Relaxed structures: MgSb2

In MgSb2, a fraction x of the Sb atoms was replaced by As. Every composition used one cell of 18 atoms with 12 of these sites, and the atoms and the lattice relaxed.

MgSb2 (Cmce), relaxed in r2SCAN (VASP):
{"group": "Cmce", "cell": {"a": 8.824, "b": 9.258, "c": 12.632}, "sites": [["Mg", "4a", 0, 0, 0], ["Mg", "8f", 0, 0.2091, 0.639], ["Sb", "8f", 0, 0.2347, 0.3779], ["Sb", "16g", 0.2344, 0.0272, 0.3613]]}

MgSb2 (Cmce), relaxed in PBEsol (VASP):
{"group": "Cmce", "cell": {"a": 8.755, "b": 9.16, "c": 12.537}, "sites": [["Mg", "4a", 0, 0, 0], ["Mg", "8f", 0, 0.2144, 0.6375], ["Sb", "8f", 0, 0.2358, 0.3768], ["Sb", "16g", 0.2349, 0.0236, 0.3623]]}

Mg2Sb3As (Cm), relaxed in PBEsol (VASP):
{"group": "Cm", "cell": {"a": 8.814, "b": 8.611, "c": 12.463, "beta": 90.74}, "sites": [["As", "2a", 0.2391, 0.5, 0.1221], ["As", "2a", 0.2467, 0, 0.3839], ["As", "2a", 0.2503, 0.5, 0.6263], ["Mg", "2a", 0.0073, 0.5, 0.4996], ["Mg", "2a", 0.2107, 0, 0.6342], ["Mg", "2a", 0.2172, 0.5, 0.8444], ["Mg", "2a", 0.2809, 0, 0.1596], ["Mg", "2a", 0.2866, 0.5, 0.3399], ["Mg", "2a", 0.4915, 0.5, 0.0077], ["Sb", "2a", 0.2565, 0, 0.8787], ["Sb", "4b", 0.0366, 0.2739, 0.1404], ["Sb", "4b", 0.0431, 0.2262, 0.3658], ["Sb", "4b", 0.4529, 0.2733, 0.6346], ["Sb", "4b", 0.474, 0.2385, 0.861]]}

MgSbAs (Cmc21), relaxed in PBEsol (VASP):
{"group": "Cmc2_1", "cell": {"a": 8.33, "b": 8.857, "c": 12.009}, "sites": [["As", "4a", 0, 0.0141, 0.6233], ["As", "8b", 0.2372, 0.2825, 0.3632], ["Mg", "4a", 0, 0.0638, 0.3494], ["Mg", "4a", 0, 0.2335, 0.9953], ["Mg", "4a", 0, 0.4719, 0.6357], ["Sb", "4a", 0, 0.4808, 0.3813], ["Sb", "8b", 0.2302, 0.2174, 0.6443]]}

Mg3SbAs5 (Cc), relaxed in PBEsol (VASP):
{"group": "Cc", "cell": {"a": 8.082, "b": 8.632, "c": 11.568, "beta": 90.74}, "sites": [["As", "4a", 0.0145, 0.2901, 0.1449], ["As", "4a", 0.027, 0.1983, 0.8655], ["As", "4a", 0.2298, 0.4867, 0.1181], ["As", "4a", 0.2606, 0.0189, 0.8825], ["As", "4a", 0.4855, 0.2061, 0.855], ["Mg", "4a", 0.2426, 0.0436, 0.1421], ["Mg", "4a", 0.2496, 0.4427, 0.8571], ["Mg", "4a", 0.2606, 0.2516, 0.494], ["Sb", "4a", 0.4797, 0.2942, 0.1409]]}
